Relaxed structures from a DFT study of interstitial C at the asymmetric 35.4° grain boundary (1 -4 1)/(-11 -4 5) (Σ27) in bcc W

They can include metastable forms and reference structures, such as a clean host or a free molecule. Learned potentials proposed many of the starting structures, and made any amorphous part.

The boundary with its guest (C2W242), relaxed in r2SCAN:
244
Lattice="10.5103 0 0.0009 0.4777 12.1613 0.0008 4.7927 -1.7422 30.7749" pbc="T T T"
W 3.576 2.026 0.018
W 8.839 2.026 0.023
W 0.239 6.081 0
W 5.494 6.081 0
W 4.544 9.007 0.723
W 9.798 9.007 0.728
W 0.711 0.903 0.767
W 5.973 0.903 0.765
W 7.883 4.95 0.768
W 2.623 4.953 0.763
W 5.011 3.829 1.511
W 10.267 3.823 1.522
W 1.677 7.881 1.468
W 6.934 7.88 1.473
W 3.574 11.941 1.48
W 8.833 11.941 1.496
W 4.062 6.749 2.228
W 9.32 6.742 2.232
W 5.967 10.821 2.212
W 11.217 10.821 2.217
W 2.137 2.706 2.268
W 7.397 2.708 2.272
W 3.101 9.689 2.938
W 8.362 9.688 2.948
W 4.524 1.593 2.992
W 9.774 1.581 3.024
W 1.189 5.614 3.007
W 6.448 5.62 3.001
W 10.762 8.54 3.692
W 5.508 8.552 3.687
W 1.66 0.468 3.757
W 6.92 0.477 3.766
W 3.573 4.498 3.776
W 8.831 4.484 3.792
W 2.634 7.408 4.439
W 7.892 7.404 4.44
W 4.524 11.517 4.422
W 5.953 3.395 4.525
W 11.208 3.369 4.546
W 9.764 11.513 4.483
W 1.658 10.385 5.131
W 6.937 10.397 5.144
W 5.023 6.295 5.229
W 10.282 6.275 5.232
W 3.072 2.274 5.262
W 8.319 2.258 5.308
W 4.088 9.221 5.81
W 9.357 9.197 5.823
W 5.423 1.195 5.985
W 10.637 1.154 6.036
W 2.16 5.158 6.035
W 7.412 5.184 6.026
W 6.502 8.111 6.637
W 11.761 8.114 6.643
W 2.591 0.157 6.775
W 4.526 4.026 6.841
W 9.829 4.021 6.859
W 5.42 11.1 7.283
W 3.609 6.979 7.437
W 8.867 6.991 7.441
W 10.553 11.117 7.351
W 6.853 2.952 7.537
W 7.564 0.467 7.587
W 1.632 2.766 7.63
W 2.728 10.016 7.825
W 7.958 10.053 7.802
W 11.274 5.932 8.225
W 6.012 5.966 8.239
W 5.172 8.854 8.74
C 2.428 0.875 8.777
W 9.581 1.714 8.793
W 10.451 8.854 8.755
W 4.524 1.454 8.874
W 3.076 4.463 8.978
W 8.356 4.469 8.982
W 11.876 11.467 9.525
W 6.51 11.272 9.668
W 2.516 8.767 9.955
W 7.791 8.763 9.953
W 5.54 4.169 10.148
W 10.786 4.215 10.204
W 4.081 6.615 10.212
W 9.343 6.641 10.204
W 7.014 1.904 10.304
W 1.741 1.989 10.398
W 3.219 -0.397 10.649
W 8.469 -0.422 10.57
W 5.002 9.445 11.228
W 10.269 9.472 11.211
W 6.426 7.064 11.327
W 11.684 7.08 11.335
W 4.097 2.48 11.64
W 9.327 2.475 11.62
W 2.631 4.791 11.581
W 7.878 4.786 11.573
W 5.524 0.182 11.993
W 10.774 0.187 11.95
W 7.426 9.989 12.33
W 12.674 10.009 12.309
W 3.564 7.639 12.634
W 8.819 7.639 12.635
W 5.03 5.292 12.786
W 10.281 5.301 12.793
W 6.469 2.978 12.957
W 11.716 2.99 12.984
W 2.651 0.681 13.187
W 7.911 0.674 13.172
W 4.55 10.523 13.561
W 9.805 10.526 13.553
W 5.975 8.166 13.838
W 11.23 8.172 13.833
W 7.408 5.839 14.051
W 12.664 5.844 14.053
W 3.597 3.507 14.227
W 8.848 3.507 14.221
W 5.033 1.198 14.456
W 10.285 1.199 14.453
W 6.942 11.031 14.772
W 12.195 11.032 14.764
W 3.11 8.713 15.065
W 8.367 8.711 15.077
W 4.548 6.374 15.292
W 9.8 6.377 15.297
W 5.983 4.044 15.478
W 11.235 4.047 15.483
W 7.416 1.71 15.698
W 12.674 1.708 15.71
W 3.588 -0.611 16.011
W 8.842 -0.61 16.002
W 5.498 9.221 16.322
W 10.75 9.223 16.319
W 12.187 6.914 16.548
W 6.935 6.914 16.554
W 3.119 4.577 16.722
W 8.375 4.582 16.723
W 4.553 2.249 16.941
W 9.808 2.255 16.937
W 5.978 -0.105 17.222
W 11.233 -0.102 17.213
W 7.872 9.747 17.603
W 13.132 9.74 17.588
W 4.067 7.431 17.791
W 9.315 7.443 17.818
W 5.502 5.12 17.981
W 10.753 5.129 17.988
W 6.964 2.782 18.14
W 12.219 2.782 18.141
W 8.357 0.432 18.444
W 3.109 0.412 18.465
W 5.01 10.234 18.824
W 10.259 10.239 18.782
W 11.686 7.941 19.135
W 7.905 5.635 19.202
W 13.153 5.63 19.193
W 6.457 7.946 19.155
W 4.099 3.341 19.44
W 9.357 3.357 19.448
W 10.781 0.976 19.547
W 5.514 0.949 19.563
W 12.564 10.818 20.126
W 7.314 10.843 20.205
W 14.042 8.432 20.376
W 8.769 8.517 20.47
W 6.44 3.78 20.571
W 11.702 3.806 20.563
W 4.997 6.206 20.57
W 10.243 6.252 20.626
W 7.992 1.658 20.822
W 13.267 1.654 20.82
W 9.273 -0.851 21.107
W 3.907 -1.046 21.249
W 7.427 5.952 21.793
W 12.707 5.958 21.796
W 11.259 8.967 21.901
W 5.332 1.567 22.02
W 10.612 1.567 22.035
W 6.202 8.707 21.982
C 13.353 9.544 22
W 4.509 4.489 22.549
W 9.771 4.455 22.535
W 13.055 0.405 22.95
W 7.825 0.367 22.972
W 14.151 7.655 23.144
W 8.93 7.469 23.237
W 8.22 9.954 23.188
W 6.917 3.43 23.334
W 12.174 3.442 23.337
W 5.231 -0.696 23.424
W 10.364 -0.679 23.492
W 5.954 6.4 23.916
W 11.257 6.395 23.933
W 13.193 10.264 23.999
W 4.022 2.307 24.131
W 9.281 2.31 24.138
W 8.372 5.237 24.749
W 13.623 5.263 24.739
W 5.146 9.267 24.738
W 10.36 9.226 24.789
W 6.426 1.224 24.952
W 11.695 1.2 24.965
W 5.501 4.146 25.543
W 10.76 4.126 25.546
W 12.711 8.147 25.512
W 7.464 8.163 25.467
W 8.846 0.024 25.631
W 14.126 0.036 25.644
W 9.83 7.026 26.25
W 4.575 7.052 26.229
W 6.019 -1.092 26.292
W 7.891 3.017 26.335
W 13.149 3.013 26.336
W 11.259 -1.096 26.353
W 6.952 5.937 26.983
W 12.21 5.923 26.999
W 8.863 9.944 27.009
W 14.123 9.953 27.018
W 5.021 1.881 27.083
W 10.275 1.869 27.087
W 7.421 0.733 27.826
W 12.682 0.732 27.837
W 9.336 4.801 27.774
W 14.595 4.807 27.767
W 6.009 8.84 27.751
W 11.259 8.828 27.782
W 6.463 3.679 28.543
W 11.721 3.672 28.546
W 8.386 7.713 28.503
W 13.646 7.715 28.506
W 4.566 -0.4 28.558
W 9.816 -0.4 28.563
W 6.95 -1.52 29.279
W 12.209 -1.52 29.295
W 8.849 2.541 29.302
W 14.106 2.54 29.306
W 5.517 6.598 29.252
W 10.772 6.592 29.263
W 5.985 1.414 30.046
W 7.9 5.471 30.006
W 13.16 5.468 30.012
W 9.81 9.518 30.01
W 15.073 9.518 30.008
W 11.239 1.414 30.052
W 6.945 8.395 30.752
W 12.207 8.395 30.757
